Relaxed point defects in Ca5Zn3Ge4O16 (P-1)

Each is one defect in a periodic cell, named by the atoms that it adds and removes. Nearby atoms may have rearranged, and its site needn't be the most stable one. Unless it was free, the lattice is the bulk crystal's, which may come from another functional.

Co in place of one Ca atom (Ca19CoGe16O64Zn12, charge +1), loosely relaxed in r2SCAN:
112
Lattice="-10.0941 -0.0172 6.4269 10.1793 0.1355 6.5597 0.0424 11.2403 -6.3907" pbc="T T T"
O 1.203 10.598 -4.928
Zn 0.009 11.193 -3.218
O -1.25 9.482 -3.02
O -3.859 10.235 -1.693
Ge -2.104 10.256 -1.66
O 1.214 10.279 -1.709
Ge 2.966 10.297 -1.671
Ge -0.377 4.75 -1.585
O 1.381 4.761 -1.565
O -1.293 6.301 -1.581
Ca 0.117 8.121 -1.575
O 6.413 10.317 -1.486
O -1.163 3.979 -0.18
O -6.442 9.484 -0.213
O -1.392 9.508 -0.206
O 3.669 9.524 -0.229
Co 0.003 0.001 0.001
Zn -2.492 5.678 0.027
O 1.201 1.574 0.137
Zn 2.577 5.686 0.068
Ca -4.943 11.251 0.077
Ca 0.086 11.298 0.1
O -3.827 7.37 0.256
O 1.236 7.361 0.296
O 6.334 7.416 0.307
O -1.069 0.832 1.468
Ge -2.849 0.909 1.621
Ge 2.065 0.941 1.599
Ca -5.052 3.125 1.646
Ca -0.094 3.141 1.644
O -3.698 5.001 1.619
O -6.364 6.511 1.643
Ge -4.605 6.559 1.641
Ca -7.499 8.638 1.613
Ca 5.023 3.201 1.714
O 1.35 4.989 1.664
O 6.423 5.057 1.689
O -1.296 6.573 1.69
Ge 0.461 6.558 1.689
O 3.775 6.598 1.702
Ge 5.536 6.626 1.7
Ca -2.362 8.732 1.744
Ca 2.669 8.748 1.712
Ca 7.782 8.776 1.752
O -3.605 10.69 1.886
O 1.467 10.732 1.91
O 6.512 10.71 1.873
O -3.595 1.724 3.018
O 1.276 1.691 3.003
O -8.885 7.249 3.018
O -3.802 7.31 3.055
O 1.259 7.331 3.095
O 6.32 7.391 3.113
Zn -5.046 -0.007 3.211
O 6.399 1.804 3.221
Zn -7.523 5.62 3.247
Zn -2.476 5.663 3.274
Zn 2.603 5.694 3.316
Zn 7.654 5.737 3.341
O -6.269 9.555 3.37
O -6.188 3.967 3.475
O -1.13 4.025 3.493
O 3.931 4.047 3.533
O 9.016 4.107 3.571
O 3.723 9.632 3.573
O -1.144 9.664 3.587
O -6.383 0.647 4.718
O -1.336 0.626 4.682
O 3.734 0.668 4.705
Ca -7.649 2.582 4.835
Ca 2.493 2.625 4.846
Ca -2.54 2.609 4.879
Ge -5.407 4.731 4.889
O -3.646 4.758 4.888
Ge -0.332 4.797 4.9
O 1.425 4.782 4.9
Ge 4.735 4.798 4.946
O 6.495 4.844 4.945
O -6.294 6.3 4.9
O -1.221 6.367 4.925
Ca -4.893 8.156 4.874
Ca 0.224 8.213 4.944
Ca 5.183 8.232 4.943
Ca 7.631 2.716 4.978
O 3.828 6.356 4.968
Ge -1.937 10.414 4.988
Ge 2.978 10.449 4.969
O 1.196 10.528 5.126
O -6.204 3.941 6.282
O -1.106 3.995 6.294
O 3.959 3.987 6.332
O -1.066 9.788 6.449
Ca 5.073 0.105 6.513
Zn -2.448 5.67 6.521
Zn 2.624 5.678 6.56
O -3.539 1.832 6.82
O 1.523 1.848 6.794
O 6.572 1.873 6.802
O 1.295 7.376 6.769
O -6.285 1.04 8.075
Ge 2.235 1.102 8.249
Ca 0.014 3.235 8.164
O 1.426 5.054 8.169
O -1.25 6.595 8.153
Ge 0.509 6.605 8.173
Ge -2.836 1.061 8.262
O -1.084 1.077 8.299
O 3.989 1.122 8.282
O 1.381 1.876 9.61
Zn -5.004 0.051 9.704
Zn 0.122 0.164 9.809
O -1.068 0.754 11.521

Co in place of one Ca atom (Ca19CoGe16O64Zn12, charge +3), loosely relaxed in r2SCAN:
112
Lattice="-10.0941 -0.0172 6.4269 10.1793 0.1355 6.5597 0.0424 11.2403 -6.3907" pbc="T T T"
O 1.182 10.593 -4.975
Zn 0.013 11.204 -3.201
O -1.229 9.521 -3.035
O -3.861 10.238 -1.706
Ge -2.108 10.269 -1.665
O 1.213 10.282 -1.721
Ge 2.966 10.296 -1.676
Ge -0.375 4.764 -1.587
O 1.379 4.756 -1.568
O -1.306 6.312 -1.581
Ca 0.128 8.132 -1.572
O 6.428 10.301 -1.474
O -1.179 4.013 -0.179
O -6.443 9.487 -0.2
O -1.398 9.507 -0.219
O 3.665 9.522 -0.236
Co 0.005 0.011 -0.004
Zn -2.491 5.688 0.025
O 1.183 1.562 0.12
Zn 2.577 5.679 0.067
Ca -4.936 11.255 0.08
Ca 0.086 11.298 0.1
O -3.813 7.347 0.252
O 1.248 7.325 0.289
O 6.344 7.387 0.306
O -1.063 0.814 1.43
Ge -2.851 0.898 1.605
Ge 2.058 0.937 1.582
Ca -5.05 3.118 1.647
Ca -0.123 3.142 1.647
O -3.68 4.999 1.613
O -6.359 6.509 1.643
Ge -4.603 6.551 1.644
Ca -7.485 8.627 1.62
Ca 5.016 3.195 1.711
O 1.352 4.969 1.664
O 6.435 5.05 1.697
Ge 0.461 6.54 1.687
O -1.293 6.578 1.689
O 3.775 6.588 1.702
Ge 5.533 6.612 1.701
Ca -2.353 8.74 1.741
Ca 2.678 8.744 1.711
Ca 7.782 8.776 1.754
O -3.606 10.689 1.897
O 1.461 10.722 1.911
O 6.509 10.704 1.869
O 1.239 1.646 2.995
O -3.575 1.724 3.005
O -8.88 7.225 3.022
O -3.789 7.293 3.056
O 1.267 7.303 3.095
O 6.324 7.374 3.115
O 6.39 1.796 3.227
Zn -7.52 5.621 3.25
Zn -2.471 5.67 3.279
Zn 2.599 5.685 3.311
Zn 7.651 5.736 3.339
O -6.26 9.563 3.364
O -6.193 3.983 3.472
O -1.137 4.052 3.495
O 3.92 4.063 3.532
O 9.01 4.131 3.567
O 3.705 9.632 3.587
O -1.109 9.71 3.594
O -1.329 0.635 4.68
O -6.38 0.651 4.723
O 3.735 0.668 4.694
Ca -7.65 2.582 4.831
Ca 2.484 2.618 4.849
Ca -2.548 2.612 4.88
Ge -5.404 4.743 4.887
O -3.645 4.766 4.887
Ge -0.332 4.816 4.903
O 1.422 4.777 4.901
Ge 4.734 4.806 4.944
O 6.49 4.847 4.946
O -6.305 6.306 4.893
O -1.224 6.386 4.925
Ca -4.886 8.162 4.878
Ca 0.25 8.214 4.941
Ca 5.182 8.238 4.941
Ca 7.616 2.728 4.972
O 3.81 6.357 4.974
Ge -1.931 10.418 5.006
Ge 2.979 10.457 4.985
O 1.191 10.542 5.162
O -6.215 3.968 6.282
O -1.119 4.031 6.302
O 3.945 4.011 6.337
Ca 5.067 0.101 6.51
Zn -2.45 5.676 6.523
O -1.041 9.809 6.469
Zn 2.623 5.669 6.563
O -3.535 1.834 6.827
O 1.528 1.849 6.808
O 6.573 1.868 6.791
O 1.31 7.345 6.767
O -6.3 1.056 8.063
Ca 0.004 3.225 8.161
O 1.438 5.046 8.168
O -1.248 6.6 8.155
Ge 0.506 6.593 8.175
Ge -2.836 1.061 8.268
O -1.083 1.074 8.312
Ge 2.239 1.087 8.254
O 3.992 1.119 8.297
O 1.36 1.836 9.624
Zn -5.003 0.05 9.705
Zn 5.133 0.127 9.771
Zn 0.119 0.153 9.792
O -1.055 0.76 11.562

Co in place of one Ca atom (Ca19CoGe16O64Zn12, charge -1, atomic moments summing to 2.3 μB), relaxed in r2SCAN:
112
Lattice="-10.0941 -0.0172 6.4269 10.1793 0.1355 6.5597 0.0424 11.2403 -6.3907" pbc="T T T"
O 1.346 10.639 -4.754
Zn 0.037 11.219 -3.225
O -1.243 9.477 -3.023
O -3.846 10.226 -1.666
Ge -2.093 10.247 -1.659
O 1.219 10.262 -1.658
Ge -0.374 4.736 -1.578
O 1.387 4.765 -1.566
O -1.284 6.294 -1.581
Ca 0.124 8.122 -1.581
Ge 2.972 10.286 -1.65
O 6.337 10.32 -1.574
O -6.424 9.453 -0.253
O -1.164 3.971 -0.174
O -1.368 9.484 -0.215
O 3.692 9.512 -0.21
Zn -2.494 5.653 0.03
Zn 2.575 5.669 0.072
Ca 0.087 11.298 0.099
O -3.827 7.349 0.247
O 1.385 1.783 0.272
O 1.236 7.365 0.293
O 6.317 7.407 0.308
O -1.109 0.94 1.621
Ca -0.049 3.121 1.646
O -3.708 4.992 1.628
O -6.373 6.515 1.641
Ge -4.611 6.554 1.64
Ca -7.502 8.679 1.604
Ge -2.863 0.973 1.69
Ge 2.124 1 1.686
Ca -5.08 3.127 1.653
Ca 5.022 3.197 1.719
O 1.355 5.006 1.673
O 6.425 5.052 1.693
O -1.303 6.563 1.682
Ge 0.459 6.571 1.693
O 3.768 6.59 1.706
Ge 5.532 6.619 1.705
Ca -2.377 8.726 1.71
Ca 2.668 8.75 1.71
Ca 7.775 8.794 1.728
O -3.595 10.695 1.846
O 1.474 10.734 1.886
O 6.527 10.748 1.899
O -8.882 7.262 3.012
O -3.806 7.311 3.048
O -3.693 1.745 3.076
O 1.31 1.744 3.097
O 1.259 7.344 3.097
O 6.329 7.383 3.112
O 6.401 1.832 3.192
Zn -7.53 5.626 3.248
Zn -2.472 5.658 3.273
Zn 2.599 5.698 3.318
Zn 7.659 5.731 3.342
O -6.269 9.525 3.397
O -6.199 3.974 3.477
O -1.129 4.013 3.493
O 3.936 4.047 3.541
O -1.179 9.613 3.491
O 3.825 9.612 3.513
O 9.012 4.095 3.577
O -6.397 0.61 4.691
O -1.343 0.622 4.703
O 3.724 0.662 4.744
Ca -7.645 2.564 4.861
Ca -2.537 2.606 4.88
Ca 2.507 2.631 4.88
Ge -5.402 4.737 4.885
O -3.639 4.765 4.884
Ge -0.33 4.786 4.897
O 1.432 4.793 4.908
Ge 4.741 4.804 4.95
O 6.502 4.841 4.949
O -6.295 6.304 4.897
O -1.226 6.35 4.917
Ca -4.891 8.16 4.871
Ca 0.179 8.235 4.943
Ca 5.211 8.23 4.935
Ge -1.993 10.357 4.903
Ge 2.993 10.385 4.899
Ca 7.633 2.678 4.985
O 3.838 6.365 4.962
O 1.239 10.417 4.969
O -6.187 3.948 6.282
O -1.106 3.991 6.297
O 3.957 4.009 6.342
O -1.254 9.575 6.318
Ca -5.017 0.021 6.463
Ca 5.107 0.097 6.517
Zn -2.447 5.686 6.517
Zn 2.623 5.703 6.559
O -3.56 1.846 6.8
O 1.499 1.872 6.804
O 6.556 1.905 6.842
O 1.294 7.386 6.763
O -6.206 1.038 8.164
Ge -2.841 1.07 8.239
O -1.088 1.094 8.247
Ge 2.223 1.11 8.248
Ca 0.007 3.234 8.171
O 1.415 5.063 8.17
O -1.256 6.591 8.155
Ge 0.505 6.621 8.168
O 3.977 1.131 8.255
O 1.374 1.88 9.612
Zn -5.004 0.051 9.704
Zn 0.094 0.138 9.814
Zn 5.133 0.128 9.77
O -1.215 0.718 11.344
Co 0.087 0.118 12.983

Co in place of one Ca atom (Ca19CoGe16O64Zn12, charge +2, atomic moments summing to 1 μB), relaxed in r2SCAN:
112
Lattice="-10.0941 -0.0172 6.4269 10.1793 0.1355 6.5597 0.0424 11.2403 -6.3907" pbc="T T T"
O 1.186 10.601 -4.974
Zn 0.018 11.198 -3.182
O -1.238 9.515 -3.038
O -3.862 10.239 -1.711
Ge -2.106 10.266 -1.667
O 1.216 10.282 -1.721
Ge 2.97 10.296 -1.677
Ge -0.375 4.751 -1.586
O 1.383 4.756 -1.566
O -1.293 6.301 -1.581
Ca 0.116 8.117 -1.575
O 6.424 10.305 -1.467
O -1.16 3.974 -0.181
O -6.447 9.492 -0.193
O -1.397 9.514 -0.216
O 3.669 9.525 -0.235
Zn -2.488 5.687 0.025
O 1.178 1.527 0.123
Zn 2.58 5.685 0.065
Ca -4.922 11.246 0.08
Ca 0.091 11.297 0.099
O -3.824 7.377 0.259
O 1.24 7.357 0.289
O 6.339 7.416 0.311
O -1.052 0.801 1.419
Ge -2.855 0.896 1.601
Ge 2.075 0.939 1.603
Ca -5.044 3.134 1.642
O -3.687 5.002 1.616
O -6.356 6.502 1.645
Ge -4.597 6.557 1.643
Ca -7.478 8.603 1.621
Ca -0.111 3.181 1.662
Ca 5.03 3.212 1.714
O 1.35 4.983 1.664
O 6.429 5.059 1.698
O -1.292 6.575 1.69
Ge 0.465 6.556 1.681
O 3.776 6.591 1.7
Ge 5.536 6.624 1.702
Ca -2.362 8.724 1.734
Ca 2.675 8.733 1.703
Ca 7.771 8.753 1.774
O -3.6 10.686 1.899
O 1.471 10.718 1.91
O 6.517 10.7 1.86
O -3.56 1.722 3.003
O 1.247 1.662 2.99
O -8.883 7.251 3.019
O -3.795 7.312 3.057
O 1.265 7.327 3.086
O 6.315 7.396 3.116
O 6.401 1.792 3.231
Zn -7.518 5.62 3.25
Zn -2.474 5.666 3.279
Zn 2.607 5.688 3.314
Zn 7.655 5.735 3.342
O -6.266 9.562 3.359
Zn 5.177 11.364 3.381
O -6.179 3.959 3.476
O -1.131 4.028 3.504
O 3.929 4.043 3.533
O 9.019 4.104 3.57
O 3.697 9.633 3.586
O -1.11 9.691 3.602
O -1.333 0.635 4.68
O -6.382 0.654 4.732
O 3.734 0.669 4.694
Ca -7.635 2.601 4.817
Ca -2.54 2.62 4.887
Ca 2.497 2.631 4.857
Ge -5.402 4.732 4.891
O -3.641 4.763 4.892
Ge -0.33 4.799 4.91
O 1.426 4.779 4.902
Ge 4.733 4.797 4.946
O 6.492 4.853 4.945
O -6.295 6.297 4.894
O -1.216 6.372 4.929
Ca -4.894 8.142 4.877
Ca 0.246 8.172 4.929
Ca 5.179 8.22 4.949
Ca 7.614 2.752 4.968
O 3.822 6.353 4.973
Ge -1.938 10.418 4.987
Ge 2.991 10.458 4.989
O 1.187 10.556 5.171
O -6.204 3.939 6.28
O -1.106 3.997 6.303
O 3.961 3.978 6.331
Ca 5.059 0.108 6.51
Zn -2.447 5.668 6.528
O -1.043 9.827 6.467
Zn 2.626 5.666 6.565
O -3.533 1.829 6.826
O 1.534 1.841 6.806
O 6.582 1.862 6.784
O 1.296 7.379 6.772
O -6.288 1.049 8.057
Ca 0.02 3.237 8.166
O 1.431 5.053 8.172
O -1.247 6.598 8.156
Ge 0.512 6.602 8.177
Ge -2.834 1.058 8.268
O -1.08 1.071 8.309
Ge 2.243 1.089 8.257
O 3.998 1.115 8.301
O 1.374 1.839 9.628
Zn -5.002 0.05 9.705
Zn 0.12 0.153 9.772
O -1.053 0.757 11.559
Co 0.088 0.117 12.983

Co in place of one Ca atom (Ca19CoGe16O64Zn12, atomic moments summing to 2.9 μB), loosely relaxed in r2SCAN:
112
Lattice="-10.0941 -0.0172 6.4269 10.1793 0.1355 6.5597 0.0424 11.2403 -6.3907" pbc="T T T"
Ca 0.052 11.235 -6.381
O 1.489 10.71 -4.612
O -1.249 9.49 -3.054
Ge -2.096 10.25 -1.68
Ge -0.361 4.729 -1.565
O 1.4 4.742 -1.554
O -1.271 6.284 -1.555
Ca 0.119 8.126 -1.591
O -3.85 10.236 -1.649
O 1.22 10.27 -1.631
Ge 2.973 10.273 -1.645
O 6.287 10.309 -1.605
O -6.419 9.45 -0.258
O -1.158 3.939 -0.179
O -1.378 9.48 -0.238
O 3.698 9.51 -0.205
Zn -2.489 5.647 0.034
Zn 2.583 5.641 0.113
O -3.841 7.338 0.25
O 1.437 1.839 0.336
O 6.31 7.292 0.321
O 1.23 7.374 0.282
O -3.694 4.98 1.634
O -6.36 6.479 1.644
Ge -4.602 6.535 1.647
Ca -7.467 8.662 1.627
Ge -2.897 0.992 1.738
O -1.144 1.02 1.731
Ca -5.108 3.142 1.661
Ca -0.057 3.175 1.686
O 6.343 4.905 1.696
O 1.335 5.024 1.667
Ge 5.502 6.499 1.707
O -1.315 6.579 1.677
Ge 0.444 6.594 1.678
O 3.747 6.595 1.705
Ca 2.667 8.747 1.703
Ca 7.721 8.735 1.728
Ca -2.43 8.756 1.668
Ge 2.2 1.114 1.775
Co 5.099 3.211 1.751
O 1.455 10.733 1.881
O 6.536 10.747 1.904
O -3.613 10.795 1.866
O -8.868 7.23 3.017
O -3.75 1.749 3.109
O 1.304 1.822 3.145
O 6.325 2.017 3.131
O -3.814 7.31 3.052
O 1.256 7.34 3.082
O 6.322 7.278 3.099
Zn 0.036 0.047 3.244
Zn 5.054 0.082 3.259
Zn -7.501 5.607 3.277
Zn -2.466 5.677 3.286
Zn 2.601 5.669 3.275
Zn 7.67 5.69 3.345
O 4.014 4.031 3.412
O -6.262 9.501 3.412
O -1.197 9.568 3.446
Zn 5.171 11.361 3.381
O -1.14 4.024 3.507
O 3.875 9.59 3.489
O -6.17 3.948 3.562
O 9.028 4.102 3.583
O -6.425 0.591 4.679
O -1.355 0.63 4.715
O 3.719 0.652 4.731
Ge -2.054 10.313 4.821
Ca -7.612 2.567 4.88
Ca -2.547 2.621 4.887
Ca 2.543 2.638 4.901
O -3.62 4.768 4.895
Ge -0.32 4.783 4.901
O 1.442 4.79 4.894
Ge 4.764 4.776 4.866
O 6.519 4.849 4.948
O -1.224 6.338 4.921
O 3.84 6.328 4.916
Ca -4.906 8.121 4.896
Ca 0.163 8.184 4.904
Ca 5.231 8.203 4.924
O 1.27 10.32 4.874
Ge 3.023 10.342 4.864
Ca 7.589 2.7 4.961
Ge -5.374 4.696 4.985
O -6.293 6.253 4.953
O -1.091 3.993 6.305
O 3.993 3.983 6.271
O -1.341 9.532 6.26
O -6.102 3.921 6.428
Ca -5.038 0.101 6.458
Ca 0.023 0.069 6.498
Ca 5.105 0.103 6.518
Zn -2.453 5.626 6.526
Zn 2.653 5.694 6.534
O 1.505 1.877 6.82
O -3.647 1.982 6.813
O 1.287 7.402 6.769
O 6.565 1.913 6.866
O 1.455 5.051 8.149
O -1.141 1.143 8.205
O -6.137 1.203 8.204
Ge -2.896 1.196 8.231
Ca 0.018 3.237 8.179
O -1.242 6.55 8.165
Ge 0.524 6.596 8.167
Ge 2.214 1.106 8.265
O 3.967 1.128 8.256
O 1.362 1.861 9.639
Zn 0.05 0.101 9.734
O -1.311 0.693 11.205
